Relaxed structures: I-42m Ag2BaGeS4(100) on F-43m BeTe(111)A

2 cells of Ag2BaGeS4(100) on 8 of BeTe(111)A, with [001] along [10-1]; the film is strained by +1.5% and −0.2% in the plane and −0.7% along its normal. The learned potential PET-MAD placed the film on the substrate, for up to three pairs of terminations. DFT then relaxed up to 6 Å on each side of the interface, with the rest of the substrate held and the rest of the film rigid, and the same atoms of each slab alone.

The interface (28 Ag, 14 Ba, 56 Be, 14 Ge, 56 S and 56 Te atoms), relaxed in r2SCAN+rVV10:
224
Lattice="7.983 0 0 0 13.827 0 0 0 60.48" pbc="T T F"
Te 4.024 2.319 7.29
Te 7.959 2.319 7.282
Te 5.99 5.726 7.281
Te 0.032 9.233 7.29
Te 3.968 9.233 7.282
Te 1.999 12.64 7.281
Be 0.465 0.265 8.341
Be 3.533 0.262 8.341
Be 1.997 2.925 8.342
Be 5.993 3.457 8.288
Be 4.456 7.178 8.341
Be 7.524 7.176 8.341
Be 5.989 9.839 8.342
Be 2.001 10.37 8.288
Te 1.997 3.473 10.69
Te 5.988 3.458 10.716
Te 0.015 6.908 10.691
Te 3.979 6.907 10.689
Te 1.996 10.372 10.716
Te 5.989 10.386 10.69
Te 4.006 13.821 10.691
Te 7.971 13.821 10.689
Be 1.995 1.154 11.516
Be 5.987 1.173 11.501
Be 4.008 4.602 11.502
Be 7.966 4.602 11.501
Be 1.996 8.087 11.501
Be 5.987 8.067 11.516
Be 0.016 11.516 11.502
Be 3.974 11.515 11.501
Te 1.996 1.152 13.946
Te 5.987 1.152 13.946
Te 0 4.609 13.946
Te 3.991 4.609 13.946
Te 1.996 8.066 13.946
Te 5.987 8.066 13.946
Te 0 11.522 13.946
Te 3.991 11.522 13.946
Be 0 2.304 14.761
Be 3.991 2.304 14.761
Be 1.996 5.761 14.761
Be 5.987 5.761 14.761
Be 0 9.218 14.761
Be 3.991 9.218 14.761
Be 1.996 12.675 14.761
Be 5.987 12.675 14.761
Te 0 2.304 17.206
Te 3.991 2.304 17.206
Te 1.996 5.761 17.206
Te 5.987 5.761 17.206
Te 0 9.218 17.206
Te 3.991 9.218 17.206
Te 1.996 12.675 17.206
Te 5.987 12.675 17.206
Be 0 0 18.02
Be 3.991 0 18.02
Be 1.996 3.457 18.02
Be 5.987 3.457 18.02
Be 0 6.913 18.02
Be 3.991 6.913 18.02
Be 1.996 10.37 18.02
Be 5.987 10.37 18.02
Te 0 0 20.465
Te 3.991 0 20.465
Te 1.996 3.457 20.465
Te 5.987 3.457 20.465
Te 0 6.913 20.465
Te 3.991 6.913 20.465
Te 1.996 10.37 20.465
Te 5.987 10.37 20.465
Be 1.996 1.152 21.279
Be 5.987 1.152 21.279
Be 0 4.609 21.279
Be 3.991 4.609 21.279
Be 1.996 8.066 21.279
Be 5.987 8.066 21.279
Be 0 11.522 21.279
Be 3.991 11.522 21.279
Te 1.996 1.152 23.724
Te 5.987 1.152 23.724
Te 0 4.609 23.724
Te 3.991 4.609 23.724
Te 1.996 8.066 23.724
Te 5.987 8.066 23.724
Te 0 11.522 23.724
Te 3.991 11.522 23.724
Be 0.009 2.307 24.489
Be 1.998 5.76 24.514
Be 5.998 5.753 24.517
Be 7.978 9.219 24.53
Be 1.996 12.674 24.514
Be 3.977 2.315 24.565
Be 3.986 9.229 24.602
Be 5.988 12.671 24.552
Te 0.02 2.292 26.88
Te 6.018 5.685 26.942
Te 3.941 2.354 27.042
Te 2.064 5.757 26.957
Te 7.939 9.22 27.007
Te 1.966 12.641 26.954
Te 6.01 12.645 27.027
Te 3.953 9.226 27.074
Be 3.98 0.011 27.27
Be 0.021 6.881 27.293
Be 0.014 0.068 27.759
Be 4.102 6.901 27.824
Be 6.082 3.332 27.861
Be 1.843 3.489 27.918
Be 1.896 10.342 27.944
Be 5.963 10.309 27.982
S 6.052 3.068 29.815
S 1.675 10.778 29.934
S 1.648 3.802 29.95
S 5.936 10.372 30.033
Te 4.223 6.525 30.122
Te 0.178 0.176 30.152
Ag 1.44 6.191 30.529
Ge 0.009 2.702 31.087
Ge 7.875 10.017 31.073
Ag 6.534 6.376 31.518
S 0.514 8.012 31.832
Ba 3.545 9.246 31.888
Ag 2.121 13.361 31.909
Ba 4.066 3.351 31.992
Ag 6.35 13.047 31.981
S 7.137 4.221 32.698
S 1.44 1.829 32.91
S 7.62 11.077 33.005
S 5.491 0.911 33.614
S 2.799 5.543 33.674
S 3.164 12.013 33.665
S 5.555 7.881 33.757
Ag 1.7 3.311 34.846
Ag 6.706 3.148 34.906
Ba 0.182 6.637 34.921
Ag 6.134 10.096 34.911
Ge 4.234 6.585 34.955
Ba 0.294 13.52 34.972
Ge 4.244 13.514 34.962
Ag 2.666 10.104 35.177
S 2.983 0.981 36.246
S 5.485 5.3 36.245
S 2.983 7.895 36.246
S 5.485 12.213 36.245
S 6.99 1.816 37.054
S 1.476 4.464 37.052
S 6.99 8.73 37.054
S 1.476 11.378 37.052
Ge 0.242 3.141 38.336
Ba 4.232 3.141 38.332
Ge 0.242 10.054 38.336
Ba 4.232 10.055 38.332
Ag 2.26 6.603 38.352
Ag 6.213 6.596 38.353
Ag 2.26 13.516 38.352
Ag 6.213 13.51 38.353
S 1.494 1.843 39.627
S 6.975 4.438 39.628
S 1.494 8.757 39.627
S 6.975 11.352 39.628
S 5.467 1.008 40.435
S 2.998 5.273 40.436
S 5.467 7.921 40.435
S 2.998 12.187 40.436
Ag 2.222 3.139 41.735
Ag 6.251 3.146 41.734
Ba 0.24 6.598 41.714
Ge 4.233 6.597 41.718
Ag 2.222 10.053 41.735
Ag 6.251 10.059 41.734
Ba 0.24 13.511 41.714
Ge 4.233 13.511 41.718
S 2.983 0.981 43.01
S 5.485 5.3 43.01
S 2.983 7.895 43.01
S 5.485 12.213 43.01
S 6.99 1.816 43.818
S 1.476 4.464 43.817
S 6.99 8.73 43.818
S 1.476 11.378 43.817
Ge 0.242 3.141 45.1
Ba 4.232 3.141 45.096
Ag 2.26 6.603 45.116
Ag 6.213 6.596 45.117
Ge 0.242 10.054 45.1
Ba 4.232 10.055 45.096
Ag 2.26 13.516 45.116
Ag 6.213 13.51 45.117
S 1.494 1.843 46.392
S 6.975 4.438 46.392
S 1.494 8.757 46.392
S 6.975 11.352 46.392
S 5.467 1.008 47.199
S 2.998 5.273 47.2
S 5.467 7.921 47.199
S 2.998 12.187 47.2
Ba 0.24 6.599 48.429
Ba 0.24 13.512 48.429
Ag 6.198 3.107 48.548
Ag 2.268 3.182 48.548
Ge 4.233 6.598 48.486
Ag 6.198 10.021 48.548
Ag 2.268 10.095 48.548
Ge 4.233 13.511 48.486
S 2.98 1.008 49.744
S 5.484 5.275 49.747
S 2.98 7.922 49.744
S 5.484 12.188 49.747
S 6.995 1.759 50.714
S 1.465 4.521 50.716
S 6.995 8.672 50.714
S 1.465 11.435 50.716
Ba 4.226 3.134 51.786
Ag 6.804 6.428 51.812
Ag 1.664 6.768 51.81
Ba 4.226 10.047 51.786
Ag 6.804 13.341 51.812
Ag 1.664 13.681 51.81
Ge 0.235 3.142 52.04
Ge 0.235 10.056 52.04
S 1.618 1.89 53.217
S 6.833 4.394 53.217
S 1.618 8.803 53.217
S 6.833 11.307 53.217

The strained slab of I-42m Ag2BaGeS4(100) alone (28 Ag, 14 Ba, 14 Ge and 56 S atoms), relaxed in r2SCAN+rVV10:
112
Lattice="7.983 0 0 0 13.827 0 0 0 36" pbc="T T F"
S 6.849 1.881 6.502
S 1.614 4.396 6.503
S 6.849 8.795 6.504
S 1.615 11.309 6.501
Ge 0.24 3.137 7.682
Ge 0.24 10.053 7.682
Ba 4.232 3.139 7.901
Ag 1.651 6.429 7.911
Ag 6.807 6.764 7.916
Ba 4.232 10.052 7.903
Ag 1.652 13.341 7.91
Ag 6.807 13.678 7.915
S 1.485 1.758 8.999
S 6.981 4.518 9
S 1.483 8.672 9
S 6.98 11.433 9
S 5.475 1.016 9.977
S 2.989 5.261 9.977
S 5.476 7.929 9.977
S 2.988 12.174 9.977
Ag 2.375 3.101 11.203
Ag 6.098 3.175 11.201
Ge 4.233 6.594 11.236
Ag 2.364 10.014 11.203
Ag 6.106 10.089 11.201
Ge 4.233 13.507 11.236
Ba 0.241 6.594 11.283
Ba 0.241 13.509 11.283
S 2.983 0.978 12.526
S 5.484 5.297 12.525
S 2.983 7.892 12.526
S 5.484 12.21 12.525
S 6.989 1.813 13.334
S 1.475 4.462 13.332
S 6.989 8.727 13.334
S 1.475 11.375 13.332
Ge 0.241 3.138 14.616
Ba 4.231 3.138 14.612
Ag 2.259 6.6 14.632
Ag 6.213 6.593 14.633
Ge 0.241 10.051 14.616
Ba 4.231 10.052 14.612
Ag 2.259 13.513 14.632
Ag 6.213 13.507 14.633
S 1.493 1.84 15.907
S 6.974 4.435 15.908
S 1.493 8.754 15.907
S 6.974 11.349 15.908
S 5.467 1.005 16.715
S 2.998 5.27 16.716
S 5.467 7.918 16.715
S 2.998 12.184 16.716
Ag 2.221 3.136 18.015
Ag 6.251 3.143 18.014
Ba 0.24 6.595 17.994
Ge 4.233 6.594 17.998
Ag 2.221 10.05 18.015
Ag 6.251 10.056 18.014
Ba 0.24 13.508 17.994
Ge 4.233 13.508 17.998
S 2.983 0.978 19.29
S 5.484 5.297 19.289
S 2.983 7.892 19.29
S 5.484 12.21 19.289
S 6.989 1.813 20.098
S 1.475 4.462 20.097
S 6.989 8.727 20.098
S 1.475 11.375 20.097
Ge 0.241 3.138 21.38
Ba 4.231 3.138 21.376
Ag 2.259 6.6 21.396
Ag 6.213 6.593 21.397
Ge 0.241 10.051 21.38
Ba 4.231 10.052 21.376
Ag 2.259 13.513 21.396
Ag 6.213 13.507 21.397
S 1.493 1.84 22.672
S 6.974 4.435 22.672
S 1.493 8.754 22.672
S 6.974 11.349 22.672
S 5.467 1.005 23.479
S 2.998 5.27 23.48
S 5.467 7.918 23.479
S 2.998 12.184 23.48
Ba 0.24 6.596 24.709
Ba 0.24 13.509 24.709
Ag 6.197 3.104 24.828
Ag 2.268 3.179 24.828
Ge 4.232 6.595 24.765
Ag 6.197 10.018 24.828
Ag 2.268 10.092 24.828
Ge 4.232 13.508 24.765
S 2.979 1.005 26.024
S 5.483 5.272 26.027
S 2.979 7.919 26.024
S 5.483 12.185 26.027
S 6.994 1.756 26.994
S 1.464 4.518 26.996
S 6.994 8.669 26.994
S 1.464 11.432 26.996
Ba 4.225 3.131 28.066
Ag 6.803 6.425 28.092
Ag 1.663 6.765 28.09
Ba 4.225 10.044 28.066
Ag 6.803 13.338 28.092
Ag 1.663 13.678 28.09
Ge 0.235 3.139 28.32
Ge 0.235 10.053 28.32
S 1.618 1.887 29.497
S 6.832 4.391 29.497
S 1.618 8.8 29.497
S 6.832 11.304 29.497

The interface (28 Ag, 14 Ba, 56 Be, 14 Ge, 56 S and 56 Te atoms), relaxed in r2SCAN+rVV10:
224
Lattice="7.983 0 0 0 13.827 0 0 0 60.48" pbc="T T F"
Te 4.028 2.328 7.564
Te 7.972 2.318 7.582
Te 6.005 5.742 7.554
Te 1.993 5.752 7.552
Te 0.037 9.242 7.564
Te 3.98 9.232 7.582
Te 2.013 12.655 7.554
Te 5.984 12.665 7.552
Be 2.006 1.159 7.926
Be 5.997 8.073 7.926
Be 0.112 6.87 8.546
Be 4.104 13.783 8.546
Be 2.009 3.569 8.551
Be 3.879 6.846 8.551
Be 6.001 10.483 8.551
Be 7.87 13.759 8.551
Be 5.966 3.492 8.708
Be 1.975 10.405 8.708
Te 3.991 0 11.005
Te 1.998 3.458 11.008
Te 0 6.913 11.005
Te 3.993 6.896 11.012
Te 5.99 10.372 11.008
Te 0.002 13.809 11.012
Te 5.99 3.457 11.065
Te 1.998 10.37 11.065
Be 1.996 1.152 11.82
Be 5.987 1.152 11.82
Be 0 4.609 11.82
Be 3.991 4.609 11.82
Be 1.996 8.066 11.82
Be 5.987 8.066 11.82
Be 0 11.522 11.82
Be 3.991 11.522 11.82
Te 1.996 1.152 14.264
Te 5.987 1.152 14.264
Te 0 4.609 14.264
Te 3.991 4.609 14.264
Te 1.996 8.066 14.264
Te 5.987 8.066 14.264
Te 0 11.522 14.264
Te 3.991 11.522 14.264
Be 0 2.304 15.079
Be 3.991 2.304 15.079
Be 1.996 5.761 15.079
Be 5.987 5.761 15.079
Be 0 9.218 15.079
Be 3.991 9.218 15.079
Be 1.996 12.675 15.079
Be 5.987 12.675 15.079
Te 0 2.304 17.523
Te 3.991 2.304 17.523
Te 1.996 5.761 17.523
Te 5.987 5.761 17.523
Te 0 9.218 17.523
Te 3.991 9.218 17.523
Te 1.996 12.675 17.523
Te 5.987 12.675 17.523
Be 0 0 18.338
Be 3.991 0 18.338
Be 1.996 3.457 18.338
Be 5.987 3.457 18.338
Be 0 6.913 18.338
Be 3.991 6.913 18.338
Be 1.996 10.37 18.338
Be 5.987 10.37 18.338
Te 0 0 20.782
Te 3.991 0 20.782
Te 1.996 3.457 20.782
Te 5.987 3.457 20.782
Te 0 6.913 20.782
Te 3.991 6.913 20.782
Te 1.996 10.37 20.782
Te 5.987 10.37 20.782
Be 1.996 1.152 21.597
Be 5.987 1.152 21.597
Be 0 4.609 21.597
Be 3.991 4.609 21.597
Be 1.996 8.066 21.597
Be 5.987 8.066 21.597
Be 0 11.522 21.597
Be 3.991 11.522 21.597
Te 1.987 1.162 24.042
Te 3.988 4.601 24.041
Te 7.972 4.587 24.025
Te 2.002 8.073 24.028
Te 5.961 8.066 24.049
Te 0.009 11.531 24.019
Te 4.005 11.518 24.046
Te 5.975 1.151 24.066
Be 1.972 5.757 24.818
Be 5.993 5.753 24.838
Be 7.98 9.224 24.77
Be 2.014 12.682 24.847
Be 3.969 2.303 24.884
Be 7.975 2.293 24.91
Be 3.972 9.233 24.939
Be 6.006 12.67 24.869
Te 2.098 5.854 27.208
Te 1.858 12.771 27.222
Te 5.881 5.821 27.34
Be 0.011 6.807 27.335
Te 7.938 9.221 27.275
Te 6.077 12.728 27.347
Te 7.966 2.192 27.391
Te 3.933 2.31 27.413
Be 6.039 3.481 27.412
Te 3.912 9.13 27.432
Be 5.827 10.414 27.383
Be 2.016 10.525 27.921
Be 3.922 13.657 27.923
Be 1.834 3.624 27.975
S 1.456 10.665 29.988
S 1.396 3.807 30.052
S 3.979 6.475 30.112
S 4.049 13.499 30.062
Ba 6.745 12.114 31.007
Ba 6.615 5.137 31.144
Ge 2.737 12.068 31.183
Ag 1.244 1.695 31.285
Ge 2.696 5.188 31.292
Ag 1.264 8.608 31.318
Ag 4.127 8.612 31.254
Ag 4.121 1.732 31.366
S 4.092 10.776 32.401
S 1.384 13.35 32.423
S 1.28 6.45 32.492
S 3.962 3.835 32.571
S 5.483 0.345 33.34
S 7.927 3.004 33.338
S 5.47 7.296 33.35
S 7.93 9.952 33.333
Ge 6.699 1.685 34.623
Ge 6.712 8.606 34.622
Ba 2.702 1.675 34.706
Ag 0.321 5.115 34.681
Ag 5.083 5.181 34.679
Ba 2.715 8.607 34.673
Ag 0.309 12.052 34.67
Ag 5.122 12.062 34.662
S 7.959 0.394 35.929
S 5.457 2.989 35.93
S 7.959 7.307 35.929
S 5.457 9.902 35.93
S 1.481 3.823 36.737
S 3.95 6.472 36.736
S 1.481 10.737 36.737
S 3.95 13.385 36.736
Ag 0.705 1.69 38.036
Ag 4.734 1.696 38.035
Ge 2.716 5.148 38.019
Ba 6.706 5.148 38.015
Ag 0.705 8.603 38.036
Ag 4.734 8.61 38.035
Ge 2.716 12.061 38.019
Ba 6.706 12.062 38.015
S 3.968 3.85 39.311
S 1.466 6.445 39.312
S 3.968 10.764 39.311
S 1.466 13.359 39.312
S 5.473 0.367 40.12
S 7.942 3.015 40.118
S 5.473 7.28 40.12
S 7.942 9.928 40.118
Ba 2.714 1.691 41.398
Ge 6.708 1.691 41.401
Ag 4.696 5.147 41.418
Ag 0.743 5.153 41.417
Ba 2.714 8.605 41.398
Ge 6.708 8.604 41.401
Ag 0.743 12.066 41.417
Ag 4.696 12.06 41.418
S 7.959 0.394 42.693
S 5.457 2.989 42.694
S 7.959 7.307 42.693
S 5.457 9.902 42.694
S 1.481 3.823 43.502
S 3.95 6.472 43.5
S 1.481 10.737 43.502
S 3.95 13.385 43.5
Ag 0.705 1.69 44.8
Ag 4.734 1.696 44.799
Ge 2.716 5.148 44.783
Ba 6.706 5.148 44.78
Ag 0.705 8.603 44.8
Ag 4.734 8.61 44.799
Ge 2.716 12.061 44.783
Ba 6.706 12.062 44.78
S 3.968 3.85 46.075
S 1.466 6.445 46.076
S 3.968 10.764 46.075
S 1.466 13.359 46.076
S 5.473 0.367 46.884
S 7.942 3.015 46.882
S 5.473 7.28 46.884
S 7.942 9.928 46.882
Ba 2.715 1.692 48.113
Ba 2.715 8.606 48.113
Ge 6.707 1.691 48.169
Ag 0.689 5.114 48.232
Ag 4.742 5.189 48.231
Ge 6.707 8.605 48.169
Ag 0.689 12.028 48.232
Ag 4.742 12.102 48.231
S 7.958 0.368 49.431
S 5.454 3.015 49.428
S 7.958 7.282 49.431
S 5.454 9.929 49.428
S 1.486 3.766 50.397
S 3.939 6.528 50.399
S 1.486 10.679 50.397
S 3.939 13.442 50.399
Ag 1.295 1.522 51.496
Ag 4.138 1.862 51.493
Ba 6.7 5.141 51.47
Ag 1.295 8.435 51.496
Ag 4.138 8.775 51.493
Ba 6.7 12.054 51.47
Ge 2.709 5.149 51.724
Ge 2.709 12.063 51.724
S 4.093 3.897 52.901
S 1.324 6.401 52.9
S 4.093 10.81 52.901
S 1.324 13.314 52.9
